Relaxed point defects in KTaN2 (R-3m)

Each is one defect in a periodic cell, named by the atoms that it adds and removes. Nearby atoms may have rearranged, and its site needn't be the most stable one. Unless it was free, the lattice is the bulk crystal's, which may come from another functional.

Ta in place of one N atom (K16N31Ta17, charge -2), loosely relaxed in r2SCAN:
64
Lattice="6.308 -3.6419 -6.3497 0 7.2838 -6.3497 6.308 3.6419 6.3497" pbc="T T T"
N 6.276 1.77 -10.956
N 4.806 4.601 -10.647
N 7.843 4.618 -10.646
Ta 3.101 5.465 -9.428
Ta 6.267 2.334 -7.98
K 7.889 -0.889 -6.348
K 3.197 1.903 -6.312
K 9.408 1.891 -6.33
K 4.715 4.565 -6.282
K 7.907 4.571 -6.274
K 6.327 7.259 -6.328
K 6.314 1.475 -5.689
N 3.251 5.394 -4.361
N 9.362 5.407 -4.352
N 1.62 2.71 -4.288
N 10.993 2.701 -4.285
N 4.773 8.221 -4.291
N 7.888 8.227 -4.276
N 3.192 0.081 -4.237
N 9.413 0.075 -4.237
N 6.306 5.452 -4.239
N 4.764 2.712 -4.147
N 7.853 2.718 -4.149
N 6.303 -0.042 -4.003
Ta 11.069 6.358 -3.639
Ta 1.715 6.462 -3.496
Ta 6.272 -1.761 -3.174
Ta 1.596 0.965 -3.212
Ta 4.805 6.347 -3.193
Ta 7.913 6.387 -3.159
Ta 9.474 -1.769 -3.089
Ta 6.306 3.596 -3.1
Ta 3.083 3.74 -3.13
Ta 9.504 3.742 -3.113
Ta 4.642 0.959 -3.018
Ta 7.982 0.97 -3.01
N 3.113 7.299 -2.212
N 9.476 7.302 -2.169
N 1.566 4.714 -2.112
N 10.998 4.679 -2.11
N 6.311 7.305 -2.111
N 4.686 -0.942 -2.03
N 7.954 -0.933 -2.029
N 9.495 1.84 -1.995
N 3.116 1.85 -1.995
N 6.311 1.874 -1.962
N 4.707 4.634 -2.046
N 7.918 4.623 -2.048
K 4.671 8.102 -0.122
K 7.911 8.147 -0.075
K 3.181 0.028 -0.005
K 9.463 0.026 -0.006
K 11.021 2.749 0.004
K 4.703 2.807 0.043
K 6.317 5.498 0.002
K 7.914 2.803 0.055
N 6.309 3.677 2.104
Ta 6.275 1.815 3.084
Ta 4.756 4.628 3.12
Ta 6.316 7.314 3.125
N 4.729 2.729 4.237
N 7.914 2.751 4.245
N 6.297 5.562 4.234
K 6.331 3.703 6.187

Ta in place of one N atom (K16N31Ta17, charge -4), loosely relaxed in r2SCAN:
64
Lattice="6.308 -3.6419 -6.3497 0 7.2838 -6.3497 6.308 3.6419 6.3497" pbc="T T T"
N 4.598 4.617 -10.935
N 6.363 1.751 -10.69
N 7.969 4.524 -10.677
Ta 3.292 5.384 -9.595
Ta 7.702 2.851 -9.401
Ta 5.495 4.134 -8.023
K 3.244 1.835 -6.36
K 6.249 1.741 -6.288
K 9.335 1.896 -6.334
K 1.612 4.537 -6.293
K 7.912 4.635 -6.281
K 6.351 7.215 -6.348
K 3.131 7.267 -6.337
K 4.467 4.731 -5.812
N 3.214 0.023 -4.258
N 9.505 0.027 -4.329
N 6.324 0.122 -4.345
N 1.581 2.683 -4.259
N 10.99 2.68 -4.328
N 7.813 2.753 -4.257
N 9.357 5.382 -4.344
N 7.889 8.141 -4.255
N 4.73 8.103 -4.237
N 4.725 2.791 -4.141
N 6.286 5.465 -4.134
N 3.159 5.454 -4.045
Ta 6.384 -1.837 -3.518
Ta 11.093 6.302 -3.491
Ta 10.923 0.943 -3.253
Ta 7.813 0.822 -3.193
Ta 6.437 3.58 -3.162
Ta 9.567 3.689 -3.216
Ta 4.671 0.824 -3.08
Ta 0.123 3.629 -3.114
Ta 4.706 6.38 -3.107
Ta 7.942 6.375 -3.108
Ta 3.231 9.06 -3.115
Ta 6.437 9.1 -3.119
Ta 3.294 3.686 -2.987
N 7.929 -0.877 -2.153
N 9.542 1.795 -2.123
N 11.041 4.476 -2.149
N 9.554 7.267 -2.068
N 4.79 -0.935 -2.047
N 3.196 1.782 -2.034
N 6.394 1.794 -2.037
N 1.506 4.519 -2.036
N 7.93 4.53 -2.039
N 6.375 7.314 -2.021
N 3.149 7.387 -2.017
N 4.676 4.559 -1.901
K 9.408 -0.043 -0.089
K 11.053 2.788 -0.089
K 1.639 2.725 -0.016
K 7.987 2.688 0.001
K 6.327 5.452 0.014
K 4.76 8.161 -0.011
K 4.819 2.665 0.069
N 6.401 3.6 2.074
Ta 7.848 4.563 3.095
N 4.75 2.716 4.215
N 6.368 5.467 4.235
N 7.905 2.687 4.266
K 6.323 3.634 6.225

Ta in place of one N atom (K16N31Ta17, charge +3, atomic moments summing to 0.7 μB), loosely relaxed in r2SCAN:
64
Lattice="6.308 -3.6419 -6.3497 0 7.2838 -6.3497 6.308 3.6419 6.3497" pbc="T T T"
N 6.418 1.797 -10.649
N 7.923 4.526 -10.611
N 4.827 4.467 -10.345
Ta 4.716 4.39 -8.215
K 6.309 1.819 -6.36
K 3.237 1.757 -6.303
K 9.465 1.815 -6.326
K 7.864 4.526 -6.348
K 6.376 7.281 -6.346
K 4.752 4.682 -5.756
N 6.345 0.089 -4.358
N 3.171 0.047 -4.289
N 11.093 2.666 -4.265
N 9.371 5.436 -4.332
N 7.918 8.158 -4.264
N 9.503 0 -4.241
N 1.647 2.717 -4.225
N 7.919 2.717 -4.245
N 4.765 2.784 -4.18
N 3.169 5.49 -4.194
N 4.773 8.164 -4.214
N 6.321 5.48 -4.141
Ta 11.074 6.043 -3.506
Ta 6.516 -1.617 -3.44
Ta 7.976 0.982 -3.194
Ta 1.754 6.271 -3.233
Ta 7.89 6.307 -3.186
Ta 4.782 0.885 -3.109
Ta 3.172 3.532 -3.078
Ta 0.037 3.564 -3.134
Ta 6.266 3.604 -3.071
Ta 9.416 3.577 -3.115
Ta 3.189 9.097 -3.14
Ta 6.245 9.091 -3.14
Ta 4.813 6.393 -3.02
N 7.91 -0.921 -2.151
N 11.078 4.504 -2.193
N 4.841 -0.846 -2.109
N 3.17 1.807 -2.07
N 6.352 1.809 -2.092
N 9.468 1.83 -2.09
N 7.946 4.536 -2.092
N 1.598 4.565 -2.099
N 3.138 7.281 -2.08
N 6.315 7.308 -2.059
N 4.771 4.548 -2.02
N 9.355 7.165 -1.923
K 9.495 0.001 -0.052
K 3.179 -0.01 -0.023
K 1.664 2.748 -0.039
K 4.757 2.696 0.046
K 7.854 2.736 -0.014
K 11.059 2.703 -0.044
K 6.405 5.466 0.029
K 4.724 8.105 -0.021
K 7.88 8.184 0.013
N 6.322 3.639 2.107
Ta 9.293 1.963 2.991
Ta 4.77 4.555 3.065
Ta 7.863 4.564 3.158
N 7.923 2.741 4.22
N 4.757 2.7 4.255
N 6.336 5.46 4.257
K 6.345 3.636 6.295

Ta in place of one N atom (K16N31Ta17, charge +5, atomic moments summing to 0.8 μB), loosely relaxed in r2SCAN:
64
Lattice="6.308 -3.6419 -6.3497 0 7.2838 -6.3497 6.308 3.6419 6.3497" pbc="T T T"
Ta 6.315 3.783 -10.802
N 4.602 4.584 -10.634
N 8.029 4.584 -10.641
N 6.312 1.863 -10.471
K 4.732 -0.893 -6.324
K 7.893 -0.892 -6.324
K 6.313 1.788 -6.254
K 1.576 4.568 -6.309
K 11.048 4.567 -6.31
K 3.174 7.275 -6.338
K 9.448 7.277 -6.335
K 4.723 4.543 -6.245
K 7.905 4.542 -6.243
N 3.174 -0.001 -4.214
N 6.312 -0.015 -4.171
N 9.453 0 -4.215
N 1.571 2.746 -4.221
N 4.73 2.715 -4.211
N 7.894 2.715 -4.21
N 11.047 2.748 -4.219
N 3.178 5.453 -4.192
N 6.313 5.488 -4.212
N 9.447 5.454 -4.192
N 4.737 8.164 -4.218
N 7.89 8.167 -4.217
Ta 4.827 6.385 -3.163
Ta 7.796 6.376 -3.154
Ta 4.679 0.975 -3.147
Ta 7.936 0.98 -3.143
Ta 3.234 3.562 -3.075
Ta 6.314 3.606 -3.056
Ta 9.402 3.56 -3.078
Ta 1.887 6.174 -2.979
Ta 10.735 6.175 -2.979
Ta 6.311 -1.476 -2.892
N 3.145 1.816 -2.08
N 6.315 1.837 -2.073
N 9.479 1.815 -2.08
N 4.747 4.529 -2.08
N 7.874 4.534 -2.08
N 6.312 7.289 -2.08
N 4.699 -0.885 -1.998
N 7.926 -0.89 -1.998
N 1.612 4.522 -2.009
N 11.007 4.523 -2.007
N 3.164 7.297 -2.02
N 9.46 7.299 -2.019
K 4.714 2.704 0.018
K 7.911 2.71 0.018
K 6.308 5.479 -0.015
K 6.314 0.065 0.071
K 3.214 5.456 0.068
K 9.408 5.458 0.069
N 6.312 3.647 2.059
Ta 6.315 1.82 3.099
Ta 4.733 4.561 3.062
Ta 7.884 4.565 3.065
Ta 9.383 1.849 3.209
Ta 3.237 1.852 3.212
Ta 6.317 7.19 3.175
N 4.74 2.723 4.182
N 7.882 2.723 4.183
N 6.315 5.483 4.193
K 6.307 3.631 5.708

Ta in place of one N atom (K16N31Ta17, charge +7, atomic moments summing to 0.7 μB), loosely relaxed in r2SCAN:
64
Lattice="6.308 -3.6419 -6.3497 0 7.2838 -6.3497 6.308 3.6419 6.3497" pbc="T T T"
N 7.896 4.538 -10.566
N 4.997 4.042 -10.307
N 5.052 1.746 -8.484
Ta 4.719 3.841 -8.363
N 4.83 5.889 -8.386
K 4.732 -0.839 -6.41
K 7.796 4.509 -6.408
K 3.208 7.247 -6.358
K 6.312 7.245 -6.363
K 6.455 1.754 -6.246
K 4.735 4.611 -5.831
N 0.37 5.355 -4.467
N 9.202 5.411 -4.435
N 6.3 0.006 -4.289
N 3.205 -0.012 -4.198
N 9.505 0.041 -4.199
N 1.652 2.706 -4.181
N 4.753 2.703 -4.173
N 7.879 2.706 -4.229
N 3.23 5.423 -4.187
N 4.746 8.192 -4.223
N 7.892 8.229 -4.226
N 11.078 3.278 -4.11
N 6.276 5.441 -4.136
Ta 11.135 5.674 -3.996
Ta 6.455 -1.614 -3.34
Ta 1.781 6.229 -3.322
Ta 7.871 6.315 -3.261
Ta 4.741 1.056 -3.165
Ta 0.216 3.562 -3.152
Ta 9.276 3.563 -3.24
Ta 3.123 9.035 -3.196
Ta 6.256 9.052 -3.194
Ta 7.974 0.933 -3.123
Ta 4.807 6.424 -3.07
Ta 3.229 3.599 -2.965
Ta 6.283 3.66 -2.996
N 7.872 -0.914 -2.14
N 3.229 1.802 -2.052
N 6.312 1.79 -2.087
N 9.464 1.863 -2.115
N 1.653 4.596 -2.078
N 7.915 4.568 -2.093
N 3.157 7.301 -2.122
N 6.273 7.344 -2.101
N 4.762 4.532 -1.997
N 9.194 7.328 -1.981
K 4.703 8.167 -0.241
K 0.097 0.06 -0.038
K 9.442 0.075 -0.008
K 1.686 2.732 0.022
K 7.852 2.75 0.023
K 7.921 8.133 -0.022
K 4.774 2.72 0.091
K 9.45 5.408 0.057
K 3.233 5.513 0.067
K 6.316 5.544 0.072
N 6.302 3.697 2.146
Ta 9.228 1.985 3.179
Ta 7.827 4.57 3.155
Ta 4.735 4.421 3.258
N 4.75 2.78 4.271
N 7.884 2.763 4.27
N 6.351 5.505 4.252

Ta in place of one N atom (K16N31Ta17, charge -1, atomic moments summing to 0.8 μB), loosely relaxed in r2SCAN:
64
Lattice="6.308 -3.6419 -6.3497 0 7.2838 -6.3497 6.308 3.6419 6.3497" pbc="T T T"
N 6.274 1.772 -10.959
N 4.807 4.609 -10.652
N 7.84 4.618 -10.637
Ta 3.105 5.465 -9.423
Ta 9.464 5.51 -9.43
Ta 6.259 2.428 -7.952
K 4.715 -0.888 -6.34
K 3.213 1.904 -6.317
K 9.4 1.89 -6.336
K 4.708 4.573 -6.292
K 7.905 4.571 -6.294
K 6.322 7.242 -6.318
K 6.339 1.455 -5.709
N 1.614 2.704 -4.294
N 11 2.689 -4.294
N 3.245 5.394 -4.345
N 9.357 5.401 -4.347
N 4.773 8.218 -4.283
N 7.891 8.223 -4.27
N 3.19 0.082 -4.22
N 9.421 0.069 -4.216
N 6.306 5.443 -4.234
N 4.766 2.714 -4.144
N 7.863 2.723 -4.139
N 6.307 -0.043 -4.012
Ta 11.064 6.362 -3.658
Ta 1.686 6.446 -3.49
Ta 6.272 -1.756 -3.177
Ta 1.599 0.949 -3.238
Ta 4.786 6.345 -3.191
Ta 7.919 6.379 -3.165
Ta 6.299 3.628 -3.129
Ta 3.07 3.749 -3.115
Ta 9.51 3.743 -3.107
Ta 4.659 0.966 -3.013
Ta 7.969 0.976 -2.999
N 3.121 7.29 -2.214
N 9.48 7.297 -2.185
N 1.521 4.72 -2.096
N 11.057 4.699 -2.135
N 6.311 7.304 -2.118
N 4.692 -0.945 -2.026
N 7.948 -0.936 -2.023
N 3.115 1.852 -2.018
N 6.308 1.866 -1.965
N 9.497 1.851 -2.011
N 4.704 4.63 -2.039
N 7.931 4.62 -2.039
K 4.656 8.094 -0.117
K 7.928 8.143 -0.076
K 3.17 0.03 0.005
K 9.469 0.027 -0.005
K 1.591 2.741 0.012
K 4.708 2.809 0.049
K 6.316 5.499 -0.009
K 7.903 2.803 0.058
N 6.307 3.683 2.114
Ta 6.274 1.794 3.113
Ta 4.749 4.618 3.105
Ta 6.319 7.287 3.102
N 4.733 2.724 4.236
N 7.912 2.748 4.237
N 6.301 5.574 4.237
K 6.338 3.707 6.19

Ta in place of one K atom (K15N32Ta17, charge +4), loosely relaxed in r2SCAN:
64
Lattice="6.308 -3.6419 -6.3497 0 7.2838 -6.3497 6.308 3.6419 6.3497" pbc="T T T"
Ta 6.317 3.659 -11.87
N 6.313 2.031 -10.917
N 4.901 4.465 -10.923
N 7.73 4.469 -10.917
N 6.312 3.652 -8.564
K 6.31 1.857 -6.363
K 4.757 4.543 -6.359
K 7.871 4.544 -6.361
N 6.316 0.029 -4.262
N 4.725 2.728 -4.274
N 7.899 2.729 -4.272
N 3.172 5.454 -4.26
N 6.314 5.47 -4.27
N 9.452 5.459 -4.262
N 3.113 -0.005 -4.214
N 9.513 -0.005 -4.217
N 1.549 2.697 -4.208
N 11.074 2.699 -4.21
N 4.747 8.234 -4.215
N 7.875 8.235 -4.216
Ta 1.606 0.929 -3.191
Ta 7.857 0.949 -3.227
Ta 11.003 0.931 -3.18
Ta 4.743 0.958 -3.216
Ta 3.21 3.634 -3.207
Ta 9.426 3.628 -3.202
Ta 4.764 6.358 -3.219
Ta 7.866 6.361 -3.227
Ta 6.31 -1.746 -3.107
Ta 6.319 3.653 -3.142
Ta 1.653 6.326 -3.111
Ta 10.967 6.324 -3.112
Ta 6.312 9.084 -3.147
N 4.748 -0.967 -2.173
N 7.87 -0.966 -2.173
N 1.538 4.602 -2.166
N 11.086 4.602 -2.165
N 3.102 7.298 -2.172
N 9.522 7.302 -2.17
N 3.193 1.843 -2.115
N 6.314 1.831 -2.124
N 9.441 1.848 -2.116
N 4.737 4.552 -2.124
N 7.887 4.553 -2.126
N 6.31 7.253 -2.113
K 3.287 0.009 -0.033
K 6.313 0.024 -0.008
K 9.339 0.013 -0.039
K 4.763 2.745 0.01
K 7.863 2.742 0.009
K 1.658 2.845 -0.034
K 10.967 2.847 -0.027
K 6.31 5.439 0.003
K 3.177 5.461 -0.012
K 9.447 5.459 -0.015
K 4.674 8.086 -0.025
K 7.947 8.076 -0.021
N 6.315 3.642 2.21
Ta 3.284 1.897 3.25
Ta 9.333 1.898 3.259
Ta 6.314 7.125 3.271
N 4.698 2.705 4.341
N 7.921 2.704 4.35
N 6.314 5.509 4.353

Ta in place of one K atom (K15N32Ta17, charge +3, atomic moments summing to 0.6 μB), loosely relaxed in r2SCAN:
64
Lattice="6.308 -3.6419 -6.3497 0 7.2838 -6.3497 6.308 3.6419 6.3497" pbc="T T T"
Ta 6.311 3.65 -11.615
N 6.312 1.949 -10.769
N 4.824 4.504 -10.78
N 7.798 4.504 -10.78
Ta 6.312 5.548 -9.335
N 6.311 3.657 -8.463
K 6.312 1.829 -6.331
K 4.73 4.556 -6.319
K 7.896 4.556 -6.321
N 3.157 -0.006 -4.265
N 9.47 -0.007 -4.265
N 1.576 2.736 -4.263
N 4.724 2.724 -4.276
N 7.898 2.727 -4.273
N 11.047 2.736 -4.262
N 6.314 5.479 -4.27
N 4.723 8.192 -4.267
N 7.901 8.192 -4.269
N 6.315 0.008 -4.231
N 3.151 5.469 -4.231
N 9.475 5.469 -4.231
Ta 7.868 0.948 -3.246
Ta 11.02 0.927 -3.203
Ta 4.736 0.953 -3.243
Ta 3.206 3.62 -3.216
Ta 9.427 3.621 -3.217
Ta 4.766 6.37 -3.24
Ta 7.859 6.372 -3.243
Ta 6.317 3.656 -3.092
Ta 1.678 6.316 -3.015
Ta 10.945 6.314 -3.014
N 4.728 -0.94 -2.131
N 7.893 -0.938 -2.13
N 3.163 1.829 -2.137
N 6.314 1.84 -2.124
N 9.469 1.831 -2.137
N 4.743 4.545 -2.119
N 7.878 4.545 -2.12
N 1.549 4.569 -2.126
N 11.074 4.569 -2.124
N 3.135 7.305 -2.127
N 6.312 7.286 -2.138
N 9.49 7.308 -2.127
K 3.184 -0.011 -0.072
K 9.441 -0.01 -0.073
K 1.586 2.767 -0.068
K 11.039 2.768 -0.063
K 4.712 8.186 -0.06
K 7.911 8.182 -0.058
K 6.311 0.046 -0.003
K 4.733 2.727 -0.013
K 7.893 2.726 -0.014
K 3.194 5.45 -0.004
K 9.428 5.449 -0.006
K 6.309 5.474 -0.016
N 6.316 3.643 2.118
Ta 7.895 4.565 3.137
Ta 6.317 1.829 3.183
Ta 3.247 1.875 3.159
Ta 9.379 1.874 3.162
Ta 6.315 7.167 3.176
N 4.704 2.709 4.202
N 7.921 2.71 4.204
N 6.313 5.506 4.211

One K vacancy (K31N64Ta32, charge -1), relaxed in r2SCAN:
127
Lattice="-12.616 0 0 -6.308 -10.9257 0 -6.308 -3.6419 12.6993" pbc="T T T"
K -7.812 -8.32 0
K -9.462 -5.463 -0.001
K -6.308 -5.485 0.001
K -3.154 -5.463 -0.001
K -7.905 -2.719 0.002
K -4.71 -2.719 0.001
K -3.007 0.001 0
N -17.35 -10.016 2.145
N -14.201 -10.017 2.096
N -11.034 -10.017 2.095
N -7.884 -10.017 2.145
N -15.775 -7.291 2.097
N -12.617 -7.285 2.088
N -9.461 -7.291 2.097
N -6.31 -7.293 2.107
N -7.888 -4.554 2.099
N -4.731 -4.553 2.099
N -14.191 -4.547 2.095
N -11.043 -4.547 2.095
N -12.618 -1.822 2.145
N -9.473 -1.817 2.107
N -6.309 -1.82 2.1
N -3.145 -1.817 2.107
Ta -20.489 -11.83 3.164
Ta -17.355 -11.829 3.167
Ta -11.033 -11.833 3.174
Ta -18.923 -9.123 3.162
Ta -15.77 -9.103 3.19
Ta -12.616 -9.109 3.162
Ta -9.46 -9.105 3.192
Ta -14.193 -6.369 3.166
Ta -11.04 -6.37 3.165
Ta -7.885 -6.38 3.173
Ta -4.733 -6.38 3.172
Ta -15.765 -3.641 3.174
Ta -12.616 -3.636 3.188
Ta -9.466 -3.642 3.173
Ta -6.308 -3.643 3.165
Ta -7.889 -0.909 3.172
N -12.615 -10.92 4.244
N -14.186 -8.191 4.245
N -11.044 -8.19 4.245
N -15.764 -5.464 4.244
N -12.615 -5.47 4.247
N -9.466 -5.464 4.245
N -6.307 -5.461 4.246
N -7.883 -2.731 4.245
N -4.731 -2.731 4.245
N -18.922 -10.922 4.269
N -15.758 -10.927 4.261
N -9.472 -10.925 4.261
N -17.339 -8.182 4.26
N -7.892 -8.182 4.26
N -14.197 -2.742 4.261
N -11.032 -2.741 4.261
K -14.189 -10.009 6.348
K -11.042 -10.01 6.349
K -15.762 -7.283 6.349
K -12.616 -7.285 6.348
K -9.47 -7.284 6.349
K -6.308 -7.284 6.347
K -14.189 -4.557 6.349
K -11.044 -4.559 6.348
K -7.887 -4.552 6.343
K -4.728 -4.553 6.341
K -9.46 -1.821 6.35
K -6.308 -1.819 6.343
K -3.153 -1.82 6.348
K -17.344 -10.013 6.354
K -7.887 -10.013 6.354
K -12.616 -1.821 6.353
N -14.2 -11.827 8.437
N -11.034 -11.828 8.436
N -17.343 -6.383 8.435
N -14.187 -6.377 8.45
N -7.892 -6.384 8.435
N -15.759 -3.642 8.437
N -9.478 -3.644 8.436
N -6.308 -3.644 8.428
N -20.501 -11.835 8.451
N -17.348 -11.835 8.451
N -18.925 -9.106 8.452
N -15.766 -9.102 8.453
N -12.617 -9.098 8.452
N -9.467 -9.102 8.452
N -11.046 -6.377 8.451
N -12.617 -3.646 8.453
Ta -18.923 -10.926 9.532
Ta -15.764 -10.927 9.521
Ta -12.617 -10.923 9.506
Ta -9.466 -10.926 9.524
Ta -17.348 -8.188 9.525
Ta -14.196 -8.191 9.532
Ta -11.034 -8.192 9.533
Ta -7.885 -8.186 9.524
Ta -15.773 -5.46 9.511
Ta -12.616 -5.46 9.53
Ta -9.458 -5.458 9.507
Ta -6.306 -5.448 9.529
Ta -14.196 -2.732 9.526
Ta -11.032 -2.735 9.521
Ta -7.87 -2.736 9.54
Ta -4.742 -2.736 9.527
N -15.758 -12.751 10.59
N -22.085 -12.75 10.59
N -18.923 -12.746 10.598
N -12.616 -12.748 10.552
N -20.501 -10.013 10.597
N -17.343 -10.012 10.597
N -14.188 -10.019 10.6
N -11.04 -10.019 10.601
N -18.923 -7.274 10.59
N -15.773 -7.277 10.602
N -12.614 -7.282 10.609
N -9.457 -7.277 10.602
N -17.346 -4.552 10.552
N -14.199 -4.55 10.601
N -11.031 -4.55 10.601
N -7.883 -4.55 10.552
K -22.227 -14.566 12.698
K -11.114 -11.964 12.697
K -20.522 -11.848 12.696
K -17.326 -11.847 12.695
K -18.923 -9.082 12.695
K -17.422 -6.244 12.698
K -7.811 -6.244 12.696
K -12.616 -3.641 12.697
